Relaxed surfaces of CoGe2 (I4/mcm)

Miller indices refer to the conventional cell with roughly a = 5.8 Å, c = 5.0 Å. A slab's termination, or an adsorbate's site, needn't be the most stable one. Unless it was free, the lattice is the bulk crystal's, which may come from another functional.

A (110) slab with CO2H added as an adsorbate (1 C, 24 Co, 48 Ge, 1 H and 2 O atoms, net moment 6 μB), relaxed in r2SCAN with the first 40 atoms held:
76
Lattice="5.0401 8.0775 0 -5.0401 8.0775 0 0 0 26.1363" pbc="T T F"
Ge 0 4.398 5.655
Ge -2.52 11.757 5.655
Ge 2.52 11.757 5.655
Ge 0 12.476 5.655
Ge 0 6.523 6.785
Ge -2.52 9.632 6.785
Ge 2.52 9.632 6.785
Ge 0 14.601 6.785
Co -1.26 4.039 7.837
Co 1.26 4.039 7.837
Co -1.26 12.116 7.837
Co 1.26 12.116 7.837
Co -3.78 8.078 7.946
Co -1.26 8.078 7.946
Co 1.26 8.078 7.946
Co 3.78 8.078 7.946
Ge 0 1.977 8.238
Ge -2.52 6.101 8.238
Ge 2.52 6.101 8.238
Ge 0 10.054 8.238
Ge 0 4.775 9.814
Ge -2.52 11.38 9.814
Ge 2.52 11.38 9.814
Ge 0 12.852 9.814
Ge 0 7.315 9.862
Ge -2.52 8.84 9.862
Ge 2.52 8.84 9.862
Ge 0 15.393 9.862
Ge 0 2.03 10.992
Ge -2.52 6.048 10.992
Ge 2.52 6.048 10.992
Ge 0 10.108 10.992
Co -1.26 4.039 11.818
Co 1.26 4.039 11.818
Co -3.78 8.078 11.818
Co -1.26 8.078 11.818
Co 1.26 8.078 11.818
Co 3.78 8.078 11.818
Co -1.26 12.116 11.818
Co 1.26 12.116 11.818
Ge -2.521 10.102 12.339
Ge 2.521 10.102 12.338
Ge 0 6.053 12.67
Ge 0 14.129 12.665
Ge -2.532 4.747 13.803
Ge 2.534 4.746 13.802
Ge -2.521 7.325 13.765
Ge 2.522 7.324 13.764
Ge -0.001 0.772 13.901
Ge 0 3.268 13.875
Ge 0 8.86 13.854
Ge 0 11.355 13.88
Ge -0.001 6.098 15.324
Ge 0.003 14.143 15.345
Co -1.289 8.061 15.725
Co 1.29 8.058 15.724
Co -1.306 4.066 15.765
Co 1.307 4.067 15.763
Co -3.74 8.01 15.751
Co 3.739 8.006 15.75
Ge -2.586 10.029 15.84
Ge 2.587 10.026 15.838
Co -1.301 12.122 15.828
Co 1.301 12.119 15.829
Ge 2.499 6.246 16.732
Ge -2.499 6.252 16.733
Ge 0.003 9.39 17.066
Ge -0.004 0.725 17.475
Ge 0.005 3.212 17.552
Ge -0.003 11.711 17.835
Ge -2.429 4.34 18.233
Ge 2.431 4.338 18.241
O -0.028 14.701 19.316
C 0.001 15.902 19.258
H 0.059 1.423 20.152
O 0.038 0.485 20.386

A (110) slab with CO2H added as an adsorbate (1 C, 24 Co, 48 Ge, 1 H and 2 O atoms, net moment 7.1 μB), relaxed in r2SCAN with the first 40 atoms held:
76
Lattice="5.0401 8.0775 0 -5.0401 8.0775 0 0 0 26.1363" pbc="T T F"
Ge 0 4.398 5.655
Ge -2.52 11.757 5.655
Ge 2.52 11.757 5.655
Ge 0 12.476 5.655
Ge 0 6.523 6.785
Ge -2.52 9.632 6.785
Ge 2.52 9.632 6.785
Ge 0 14.601 6.785
Co -1.26 4.039 7.837
Co 1.26 4.039 7.837
Co -1.26 12.116 7.837
Co 1.26 12.116 7.837
Co -3.78 8.078 7.946
Co -1.26 8.078 7.946
Co 1.26 8.078 7.946
Co 3.78 8.078 7.946
Ge 0 1.977 8.238
Ge -2.52 6.101 8.238
Ge 2.52 6.101 8.238
Ge 0 10.054 8.238
Ge 0 4.775 9.814
Ge -2.52 11.38 9.814
Ge 2.52 11.38 9.814
Ge 0 12.852 9.814
Ge 0 7.315 9.862
Ge -2.52 8.84 9.862
Ge 2.52 8.84 9.862
Ge 0 15.393 9.862
Ge 0 2.03 10.992
Ge -2.52 6.048 10.992
Ge 2.52 6.048 10.992
Ge 0 10.108 10.992
Co -1.26 4.039 11.818
Co 1.26 4.039 11.818
Co -3.78 8.078 11.818
Co -1.26 8.078 11.818
Co 1.26 8.078 11.818
Co 3.78 8.078 11.818
Co -1.26 12.116 11.818
Co 1.26 12.116 11.818
Ge 0.02 6.054 12.64
Ge -2.536 10.103 12.631
Ge 2.536 10.107 12.648
Ge -0.017 14.125 12.645
Ge 0.041 0.759 13.83
Ge 0.024 3.302 13.844
Ge -2.584 4.799 13.774
Ge -2.518 7.324 13.757
Ge 2.483 7.311 13.817
Ge 0.009 8.844 13.764
Ge 0.042 11.365 13.798
Ge 2.506 4.757 13.859
Ge -0.075 14.131 15.349
Ge 0.109 6.145 15.387
Ge -2.627 10.01 15.436
Ge 2.607 10.098 15.372
Co -1.315 4.164 15.665
Co -3.756 7.972 15.73
Co -1.252 8.088 15.658
Co 3.784 8.066 15.706
Co 1.255 8.165 15.727
Co -1.206 12.012 15.729
Co 1.239 4.028 15.842
Co 1.28 12.131 15.882
Ge -2.433 6.319 16.685
Ge -0.044 9.796 16.747
Ge 2.464 7.024 17.228
Ge 0.062 0.944 17.279
Ge -0.189 3.365 17.566
Ge 2.639 4.613 17.624
Ge -2.475 4.406 18.136
Ge 0.05 11.8 18.061
C 1.895 4.007 19.399
O 0.691 3.732 19.494
H -1.481 12.182 20.23
O -2.411 12.023 20.489

A (110) slab with CO2H added as an adsorbate (1 C, 24 Co, 48 Ge, 1 H and 2 O atoms, net moment 7.3 μB), relaxed in r2SCAN with the first 40 atoms held:
76
Lattice="5.0401 8.0775 0 -5.0401 8.0775 0 0 0 26.1363" pbc="T T F"
Ge 0 4.398 5.655
Ge -2.52 11.757 5.655
Ge 2.52 11.757 5.655
Ge 0 12.476 5.655
Ge 0 6.523 6.785
Ge -2.52 9.632 6.785
Ge 2.52 9.632 6.785
Ge 0 14.601 6.785
Co -1.26 4.039 7.837
Co 1.26 4.039 7.837
Co -1.26 12.116 7.837
Co 1.26 12.116 7.837
Co -3.78 8.078 7.946
Co -1.26 8.078 7.946
Co 1.26 8.078 7.946
Co 3.78 8.078 7.946
Ge 0 1.977 8.238
Ge -2.52 6.101 8.238
Ge 2.52 6.101 8.238
Ge 0 10.054 8.238
Ge 0 4.775 9.814
Ge -2.52 11.38 9.814
Ge 2.52 11.38 9.814
Ge 0 12.852 9.814
Ge 0 7.315 9.862
Ge -2.52 8.84 9.862
Ge 2.52 8.84 9.862
Ge 0 15.393 9.862
Ge 0 2.03 10.992
Ge -2.52 6.048 10.992
Ge 2.52 6.048 10.992
Ge 0 10.108 10.992
Co -1.26 4.039 11.818
Co 1.26 4.039 11.818
Co -3.78 8.078 11.818
Co -1.26 8.078 11.818
Co 1.26 8.078 11.818
Co 3.78 8.078 11.818
Co -1.26 12.116 11.818
Co 1.26 12.116 11.818
Ge 0.005 6.06 12.647
Ge -2.512 10.104 12.647
Ge 2.526 10.113 12.625
Ge -0.011 14.134 12.646
Ge -0.006 0.766 13.746
Ge -0.007 3.305 13.788
Ge -2.484 4.793 13.815
Ge -2.475 7.336 13.813
Ge 2.548 7.312 13.812
Ge -0.069 8.811 13.785
Ge -0.024 11.367 13.771
Ge 2.52 4.772 13.851
Ge 2.567 10.105 15.268
Ge -2.513 10.03 15.387
Ge -0.1 14.192 15.391
Ge 0.058 6.14 15.49
Co -3.796 8.083 15.64
Co 1.261 8.17 15.635
Co 3.8 8.153 15.72
Co 1.232 12.112 15.74
Co -1.221 4.048 15.806
Co 1.21 3.996 15.78
Co -1.211 12.06 15.783
Co -1.251 8.094 16.069
Ge 0.106 9.951 16.647
Ge 0.027 1.749 16.737
Ge -2.692 6.378 16.737
Ge 2.487 6.892 17.065
Ge 2.523 4.541 17.725
Ge -2.533 4.319 17.898
C -1.166 8.055 18.003
Ge 0.054 3.681 18.206
Ge -0.013 11.756 18.236
O -2.12 8.82 18.63
O -0.365 7.437 18.673
H -1.95 8.733 19.584

A (110) slab (24 Co and 48 Ge atoms, net moment 6 μB), relaxed in r2SCAN with the first 40 atoms held:
72
Lattice="5.0401 8.0775 0 -5.0401 8.0775 0 0 0 26.1363" pbc="T T F"
Ge 0 4.398 5.655
Ge -2.52 11.757 5.655
Ge 2.52 11.757 5.655
Ge 0 12.476 5.655
Ge 0 6.523 6.785
Ge -2.52 9.632 6.785
Ge 2.52 9.632 6.785
Ge 0 14.601 6.785
Co -1.26 4.039 7.837
Co 1.26 4.039 7.837
Co -1.26 12.116 7.837
Co 1.26 12.116 7.837
Co -3.78 8.078 7.946
Co -1.26 8.078 7.946
Co 1.26 8.078 7.946
Co 3.78 8.078 7.946
Ge 0 1.977 8.238
Ge -2.52 6.101 8.238
Ge 2.52 6.101 8.238
Ge 0 10.054 8.238
Ge 0 4.775 9.814
Ge -2.52 11.38 9.814
Ge 2.52 11.38 9.814
Ge 0 12.852 9.814
Ge 0 7.315 9.862
Ge -2.52 8.84 9.862
Ge 2.52 8.84 9.862
Ge 0 15.393 9.862
Ge 0 2.03 10.992
Ge -2.52 6.048 10.992
Ge 2.52 6.048 10.992
Ge 0 10.108 10.992
Co -1.26 4.039 11.818
Co 1.26 4.039 11.818
Co -3.78 8.078 11.818
Co -1.26 8.078 11.818
Co 1.26 8.078 11.818
Co 3.78 8.078 11.818
Co -1.26 12.116 11.818
Co 1.26 12.116 11.818
Ge -2.52 10.103 12.344
Ge 2.52 10.103 12.343
Ge 0 6.048 12.664
Ge 0 14.124 12.663
Ge -2.52 4.758 13.798
Ge 2.52 4.758 13.798
Ge -2.522 7.344 13.777
Ge 2.522 7.344 13.777
Ge 0 0.782 13.86
Ge 0 3.277 13.872
Ge 0 8.86 13.858
Ge 0.001 11.356 13.87
Ge 0.001 6.084 15.324
Ge -0.001 14.158 15.325
Co -3.762 8.036 15.738
Co -1.278 8.044 15.734
Co 1.278 8.045 15.735
Co 3.762 8.038 15.739
Co -1.311 4.051 15.8
Co 1.312 4.05 15.8
Ge -2.524 10.019 15.831
Ge 2.524 10.02 15.831
Co -1.308 12.126 15.805
Co 1.308 12.127 15.805
Ge -2.516 6.284 16.728
Ge 2.516 6.287 16.73
Ge 0.001 1.218 17.146
Ge -0.001 9.307 17.139
Ge -0.001 3.585 17.784
Ge 0.001 11.671 17.794
Ge -2.511 4.418 18.269
Ge 2.512 4.418 18.265

A (110) slab with CO2H added as an adsorbate (1 C, 24 Co, 48 Ge, 1 H and 2 O atoms, net moment 7.5 μB), relaxed in r2SCAN with the first 40 atoms held:
76
Lattice="5.0401 8.0775 0 -5.0401 8.0775 0 0 0 26.1363" pbc="T T F"
Ge 0 4.398 5.655
Ge -2.52 11.757 5.655
Ge 2.52 11.757 5.655
Ge 0 12.476 5.655
Ge 0 6.523 6.785
Ge -2.52 9.632 6.785
Ge 2.52 9.632 6.785
Ge 0 14.601 6.785
Co -1.26 4.039 7.837
Co 1.26 4.039 7.837
Co -1.26 12.116 7.837
Co 1.26 12.116 7.837
Co -3.78 8.078 7.946
Co -1.26 8.078 7.946
Co 1.26 8.078 7.946
Co 3.78 8.078 7.946
Ge 0 1.977 8.238
Ge -2.52 6.101 8.238
Ge 2.52 6.101 8.238
Ge 0 10.054 8.238
Ge 0 4.775 9.814
Ge -2.52 11.38 9.814
Ge 2.52 11.38 9.814
Ge 0 12.852 9.814
Ge 0 7.315 9.862
Ge -2.52 8.84 9.862
Ge 2.52 8.84 9.862
Ge 0 15.393 9.862
Ge 0 2.03 10.992
Ge -2.52 6.048 10.992
Ge 2.52 6.048 10.992
Ge 0 10.108 10.992
Co -1.26 4.039 11.818
Co 1.26 4.039 11.818
Co -3.78 8.078 11.818
Co -1.26 8.078 11.818
Co 1.26 8.078 11.818
Co 3.78 8.078 11.818
Co -1.26 12.116 11.818
Co 1.26 12.116 11.818
Ge -0.01 6.048 12.634
Ge -2.51 10.106 12.632
Ge 2.507 10.099 12.639
Ge 0.013 14.132 12.639
Ge -0.002 0.774 13.763
Ge 0.038 3.298 13.812
Ge -2.469 4.788 13.813
Ge 2.482 4.773 13.814
Ge -2.545 7.33 13.843
Ge 2.521 7.298 13.762
Ge 0.025 8.82 13.846
Ge -0.053 11.361 13.811
Ge -0.099 6.044 15.448
Ge 2.42 10.001 15.384
Ge 0.097 14.223 15.386
Ge -2.422 10.102 15.453
Co 1.261 12.11 15.649
Co -1.241 3.95 15.737
Co 1.283 7.953 15.743
Co -1.26 8.073 15.743
Co 3.78 8.074 15.669
Co -3.802 8.19 15.741
Co -1.28 12.196 15.738
Co 1.26 4.034 15.918
Ge -0.08 1.734 16.762
Ge 2.605 6.336 16.765
Ge -2.57 7.123 17.339
Ge 0.05 9.023 17.338
Ge -2.564 4.657 17.595
Ge 0.045 11.489 17.595
Ge -0.116 3.75 18.101
Ge 2.635 4.316 18.099
O -2.374 7.827 19.22
O -0.17 8.343 19.229
C -1.275 8.091 19.778
H -1.283 8.103 20.876

A (110) slab with CO2H added as an adsorbate (1 C, 24 Co, 48 Ge, 1 H and 2 O atoms, net moment 6 μB), relaxed in r2SCAN with the first 40 atoms held:
76
Lattice="5.0401 8.0775 0 -5.0401 8.0775 0 0 0 26.1363" pbc="T T F"
Ge 0 4.398 5.655
Ge -2.52 11.757 5.655
Ge 2.52 11.757 5.655
Ge 0 12.476 5.655
Ge 0 6.523 6.785
Ge -2.52 9.632 6.785
Ge 2.52 9.632 6.785
Ge 0 14.601 6.785
Co -1.26 4.039 7.837
Co 1.26 4.039 7.837
Co -1.26 12.116 7.837
Co 1.26 12.116 7.837
Co -3.78 8.078 7.946
Co -1.26 8.078 7.946
Co 1.26 8.078 7.946
Co 3.78 8.078 7.946
Ge 0 1.977 8.238
Ge -2.52 6.101 8.238
Ge 2.52 6.101 8.238
Ge 0 10.054 8.238
Ge 0 4.775 9.814
Ge -2.52 11.38 9.814
Ge 2.52 11.38 9.814
Ge 0 12.852 9.814
Ge 0 7.315 9.862
Ge -2.52 8.84 9.862
Ge 2.52 8.84 9.862
Ge 0 15.393 9.862
Ge 0 2.03 10.992
Ge -2.52 6.048 10.992
Ge 2.52 6.048 10.992
Ge 0 10.108 10.992
Co -1.26 4.039 11.818
Co 1.26 4.039 11.818
Co -3.78 8.078 11.818
Co -1.26 8.078 11.818
Co 1.26 8.078 11.818
Co 3.78 8.078 11.818
Co -1.26 12.116 11.818
Co 1.26 12.116 11.818
Ge -2.52 10.103 12.315
Ge 2.52 10.103 12.629
Ge -0.009 6.052 12.656
Ge 0.008 14.129 12.656
Ge 0.036 0.787 13.762
Ge 0.084 3.305 13.831
Ge -2.518 4.831 13.837
Ge 2.52 7.265 13.771
Ge -0.038 8.863 13.765
Ge -0.085 11.381 13.831
Ge 2.52 4.705 13.886
Ge -2.519 7.398 13.903
Ge 2.519 10.042 15.255
Ge -0.108 6.122 15.461
Ge 0.108 14.202 15.455
Co 1.247 8.069 15.649
Co 3.793 8.07 15.647
Co -1.219 3.988 15.688
Co 1.22 12.067 15.686
Co -3.816 8.217 15.77
Co -1.226 8.213 15.776
Co 1.257 4.058 15.957
Ge -2.519 10.111 16.032
Co -1.256 12.136 15.955
Ge -0.196 1.722 16.825
Ge 2.522 6.482 16.754
Ge 0.195 9.795 16.829
Ge -2.527 7.184 17.375
Ge -2.52 4.758 17.514
Ge -0.169 3.796 18.083
Ge 0.169 11.875 18.078
Ge 2.522 4.513 18.177
O -2.513 9.922 18.793
O -2.558 7.717 19.209
C -2.55 8.966 19.555
H -2.579 9.109 20.646
